Relaxed structures: C2/m Ni3Sn4(100) on C2/c Bi2Se3O10(100)

6 cells of Ni3Sn4(100) on 2 of Bi2Se3O10(100), with [010] along [001]; the film is strained by −0.7% and −4.9% in the plane and +2.7% along its normal. The learned potential PET-MAD placed the film on the substrate, for up to three pairs of terminations. DFT then relaxed up to 6 Å on each side of the interface, with the rest of the substrate held and the rest of the film rigid, and the same atoms of each slab alone.

The interface (24 Bi, 36 Ni, 120 O, 36 Se and 48 Sn atoms), relaxed in r2SCAN+rVV10:
264
Lattice="0 8.0286 0 -14.8337 0 0 0 0 50.4" pbc="T T F"
O -12.103 4.581 7.324
O -4.686 4.581 7.324
O -10.008 6.294 7.847
O -2.591 6.294 7.847
Se -10.785 4.921 8.18
Se -3.368 4.921 8.18
O -9.779 3.587 8.395
O -2.362 3.587 8.395
O -8.781 1.399 9.612
O -1.364 1.399 9.612
Se -14.413 3.93 9.735
Se -6.996 3.93 9.735
Se -8.218 7.856 9.776
Se -0.801 7.856 9.776
O -11.251 4.991 9.86
O -3.834 4.991 9.86
O -14.043 5.569 9.991
O -6.626 5.569 9.991
Bi -10.189 2.897 10.576
Bi -2.772 2.897 10.576
O -13.271 3.025 10.616
O -5.854 3.025 10.616
Bi -12.301 6.809 10.678
Bi -4.884 6.809 10.678
O -9.388 7.113 10.788
O -1.971 7.113 10.788
O -14.353 0.028 10.981
O -6.937 0.028 10.981
O -8.277 3.883 10.95
O -0.86 3.883 10.95
O -11.957 0.779 12.244
O -4.54 0.779 12.244
O -10.316 4.747 12.423
O -2.9 4.747 12.423
O -9.436 1.629 12.492
O -2.019 1.629 12.492
O -12.781 5.735 12.467
O -5.364 5.735 12.467
Bi -13.88 1.98 12.563
Bi -6.463 1.98 12.563
Bi -8.545 6.097 12.629
Bi -1.128 6.097 12.629
O -12.129 3.248 13.244
O -4.712 3.248 13.244
Se -10.63 0.907 13.432
Se -3.213 0.907 13.432
O -10.244 7.267 13.433
O -2.827 7.267 13.433
Se -11.681 4.854 13.481
Se -4.264 4.854 13.481
O -14.746 3.872 13.901
O -7.329 3.872 13.901
O -7.504 7.886 13.901
O -0.087 7.886 13.901
O -13.108 1.313 15.015
O -5.691 1.313 15.015
O -9.143 5.327 15.015
O -1.726 5.327 15.015
Se -8.253 3.958 15.274
Se -0.836 3.958 15.274
Se -13.998 7.972 15.274
Se -6.581 7.972 15.274
O -9.143 2.588 15.533
O -1.726 2.588 15.533
O -13.108 6.603 15.533
O -5.691 6.603 15.533
O -7.504 0.029 16.646
O -0.087 0.029 16.646
O -14.746 4.043 16.646
O -7.329 4.043 16.646
O -10.188 0.603 17.119
O -2.772 0.603 17.119
Se -11.679 2.959 17.063
Se -4.262 2.959 17.063
O -12.062 4.617 17.119
O -4.645 4.617 17.119
Se -10.572 6.973 17.063
Se -3.155 6.973 17.063
Bi -8.496 1.843 17.927
Bi -1.079 1.843 17.927
Bi -13.754 5.857 17.927
Bi -6.337 5.857 17.927
O -12.877 2.198 18.023
O -5.461 2.198 18.023
O -9.373 6.212 18.023
O -1.956 6.212 18.023
O -10.399 3.033 18.277
O -2.982 3.033 18.277
O -11.851 7.047 18.277
O -4.435 7.047 18.277
O -8.143 3.907 19.538
O -0.726 3.907 19.538
O -14.107 7.921 19.538
O -6.691 7.921 19.538
O -9.169 0.728 19.792
O -1.752 0.728 19.792
O -13.082 4.742 19.792
O -5.665 4.742 19.792
Bi -12.205 1.083 19.887
Bi -4.788 1.083 19.887
Bi -10.046 5.097 19.887
Bi -2.629 5.097 19.887
O -13.897 2.323 20.696
O -6.48 2.323 20.696
O -8.354 6.337 20.696
O -0.937 6.337 20.696
Se -14.28 3.981 20.752
Se -6.863 3.981 20.752
Se -7.971 7.996 20.752
Se -0.554 7.996 20.752
O -11.213 2.897 21.169
O -3.796 2.897 21.169
O -11.038 6.911 21.169
O -3.621 6.911 21.169
O -12.851 0.337 22.282
O -5.434 0.337 22.282
O -9.399 4.352 22.282
O -1.982 4.352 22.282
Se -10.289 2.982 22.541
Se -2.872 2.982 22.541
Se -11.961 6.997 22.541
Se -4.545 6.997 22.541
O -9.399 1.613 22.8
O -1.982 1.613 22.8
O -12.851 5.627 22.8
O -5.434 5.627 22.8
O -11.213 3.068 23.913
O -3.796 3.068 23.913
O -11.038 7.082 23.913
O -3.621 7.082 23.913
Se -14.264 2.075 24.31
Se -6.859 2.097 24.302
Se -0.506 6.039 24.345
Se -7.914 6.054 24.351
O -8.302 7.715 24.376
O -0.891 7.701 24.369
O -13.857 3.702 24.558
O -6.431 3.717 24.568
Bi -10 0.849 25.2
Bi -2.57 0.843 25.213
Bi -12.107 4.944 25.229
Bi -4.681 4.948 25.226
O -13.17 1.208 25.321
O -5.789 1.213 25.33
O -8.257 2.236 25.323
O -9.126 5.316 25.27
O -1.717 5.31 25.27
O -0.799 2.185 25.388
O -14.04 6.136 25.57
O -6.61 6.153 25.573
O -11.676 6.901 26.805
O -4.213 6.917 26.803
O -10.237 2.982 26.873
O -2.783 2.97 26.916
O -9.218 7.766 27.026
Bi -13.653 0.094 27.14
Bi -6.227 0.1 27.144
Bi -8.347 4.091 27.124
Bi -0.893 4.084 27.122
O -1.767 7.81 27.062
O -12.666 3.882 27.204
O -5.218 3.885 27.209
O -4.517 1.357 27.844
O -7.508 1.89 27.819
O -11.944 1.354 27.857
O -14.826 1.912 27.96
Se -10.402 7.036 28.03
Se -2.957 7.046 28.037
Se -11.52 2.986 28.091
Se -4.09 2.983 28.104
O -9.881 5.44 28.1
O -2.416 5.46 28.107
O -8.577 3.505 29.448
Se -7.971 1.961 29.467
O -0.958 3.692 29.469
Se -0.363 2.14 29.609
O -9.055 0.827 29.829
O -1.596 1.106 29.996
O -6.504 1.778 30.216
O -13.855 1.925 30.516
Sn -11.543 5.209 32.077
Sn -6.592 5.22 32.074
Sn -11.513 1.192 32.231
Sn -1.653 5.216 32.15
Sn -1.781 1.148 32.356
Sn -6.582 1.204 32.405
Ni -14.027 1.229 32.766
Ni -13.977 5.22 32.831
Ni -9.025 5.211 32.84
Ni -4.078 5.211 32.816
Ni -9.027 1.192 32.968
Ni -4.146 1.182 33.06
Ni -12.561 3.221 33.646
Ni -12.565 7.231 33.614
Ni -7.622 3.225 33.678
Ni -2.673 3.205 33.669
Ni -7.62 7.199 33.67
Ni -2.678 7.196 33.717
Sn -10.108 3.238 33.991
Sn -0.204 3.227 33.986
Sn -5.159 3.284 34.022
Sn -5.156 7.123 34.044
Sn -10.11 7.178 34
Sn -0.193 7.219 33.975
Sn -12.818 1.207 35.233
Sn -12.809 5.227 35.244
Sn -7.887 5.21 35.286
Sn -2.915 5.194 35.298
Sn -7.912 1.2 35.35
Sn -2.96 1.202 35.381
Ni -11.496 3.218 36.174
Ni -6.55 3.213 36.184
Ni -1.582 3.198 36.176
Ni -11.497 7.22 36.172
Ni -6.557 7.213 36.182
Ni -1.585 7.219 36.168
Sn -10.191 1.2 37.083
Sn -5.242 1.199 37.093
Sn -0.248 1.193 37.062
Sn -10.167 5.218 37.07
Sn -5.211 5.213 37.071
Sn -0.255 5.21 37.07
Sn -12.937 3.203 38.234
Sn -7.992 3.203 38.234
Sn -3.048 3.203 38.234
Sn -12.937 7.217 38.234
Sn -7.992 7.217 38.234
Sn -3.048 7.217 38.234
Ni -10.463 3.207 38.772
Ni -5.518 3.207 38.772
Ni -0.574 3.207 38.772
Ni -10.463 7.221 38.772
Ni -5.518 7.221 38.772
Ni -0.574 7.221 38.772
Ni -14.001 1.197 39.587
Ni -9.056 1.197 39.587
Ni -4.112 1.197 39.587
Ni -14.001 5.212 39.587
Ni -9.056 5.212 39.587
Ni -4.112 5.212 39.587
Sn -11.531 1.198 40.158
Sn -6.586 1.198 40.158
Sn -1.641 1.198 40.158
Sn -11.531 5.212 40.158
Sn -6.586 5.212 40.158
Sn -1.641 5.212 40.158
Sn -14.382 3.206 41.348
Sn -9.437 3.206 41.348
Sn -4.493 3.206 41.348
Sn -14.382 7.22 41.348
Sn -9.437 7.22 41.348
Sn -4.493 7.22 41.348
Ni -12.983 1.198 42.101
Ni -8.038 1.198 42.101
Ni -3.094 1.198 42.101
Ni -12.983 5.213 42.101
Ni -8.038 5.213 42.101
Ni -3.094 5.213 42.101
Sn -11.825 3.207 43.106
Sn -6.881 3.207 43.106
Sn -1.936 3.207 43.106
Sn -11.825 7.221 43.106
Sn -6.881 7.221 43.106
Sn -1.936 7.221 43.106

The strained slab of C2/m Ni3Sn4(100) alone (36 Ni and 48 Sn atoms), relaxed in r2SCAN+rVV10:
84
Lattice="0 8.0286 0 -14.8337 0 0 0 0 24" pbc="T T F"
Sn -11.525 1.178 6.557
Sn -6.581 1.178 6.557
Sn -1.636 1.178 6.557
Sn -11.525 5.192 6.557
Sn -6.581 5.192 6.557
Sn -1.636 5.192 6.557
Ni -13.961 1.178 7.248
Ni -9.016 1.178 7.248
Ni -4.072 1.178 7.248
Ni -13.961 5.192 7.248
Ni -9.016 5.192 7.248
Ni -4.072 5.192 7.248
Ni -12.543 3.185 8.028
Ni -7.599 3.185 8.027
Ni -2.654 3.185 8.027
Ni -12.543 7.199 8.027
Ni -7.599 7.199 8.027
Ni -2.654 7.199 8.027
Sn -10.081 3.185 8.371
Sn -5.136 3.185 8.371
Sn -0.192 3.185 8.371
Sn -10.081 7.199 8.371
Sn -5.136 7.2 8.371
Sn -0.192 7.2 8.371
Sn -2.904 1.178 9.65
Sn -12.793 5.193 9.65
Sn -12.793 1.178 9.65
Sn -7.849 1.178 9.65
Sn -7.849 5.192 9.65
Sn -2.904 5.192 9.65
Ni -11.464 3.185 10.548
Ni -6.519 3.185 10.548
Ni -1.575 3.185 10.548
Ni -11.464 7.2 10.549
Ni -6.519 7.199 10.548
Ni -1.574 7.2 10.548
Sn -10.134 1.178 11.433
Sn -5.189 1.178 11.433
Sn -0.245 1.178 11.433
Sn -10.134 5.192 11.433
Sn -5.189 5.192 11.433
Sn -0.245 5.193 11.433
Sn -12.91 3.183 12.598
Sn -7.965 3.183 12.598
Sn -3.021 3.183 12.598
Sn -12.91 7.197 12.598
Sn -7.965 7.197 12.598
Sn -3.021 7.197 12.598
Ni -10.436 3.187 13.135
Ni -5.491 3.187 13.135
Ni -0.547 3.187 13.135
Ni -10.436 7.201 13.135
Ni -5.491 7.201 13.135
Ni -0.547 7.201 13.135
Ni -13.974 1.177 13.95
Ni -9.029 1.177 13.95
Ni -4.085 1.177 13.95
Ni -13.974 5.192 13.95
Ni -9.029 5.192 13.95
Ni -4.085 5.192 13.95
Sn -11.504 1.178 14.521
Sn -6.559 1.178 14.521
Sn -1.614 1.178 14.521
Sn -11.504 5.192 14.521
Sn -6.559 5.192 14.521
Sn -1.614 5.192 14.521
Sn -14.355 3.186 15.711
Sn -9.41 3.186 15.711
Sn -4.466 3.186 15.711
Sn -14.355 7.2 15.711
Sn -9.41 7.2 15.711
Sn -4.466 7.2 15.711
Ni -12.956 1.178 16.464
Ni -8.011 1.178 16.464
Ni -3.067 1.178 16.464
Ni -12.956 5.193 16.464
Ni -8.011 5.193 16.464
Ni -3.067 5.193 16.464
Sn -11.798 3.187 17.469
Sn -6.854 3.187 17.469
Sn -1.909 3.187 17.469
Sn -11.798 7.201 17.469
Sn -6.854 7.201 17.469
Sn -1.909 7.201 17.469
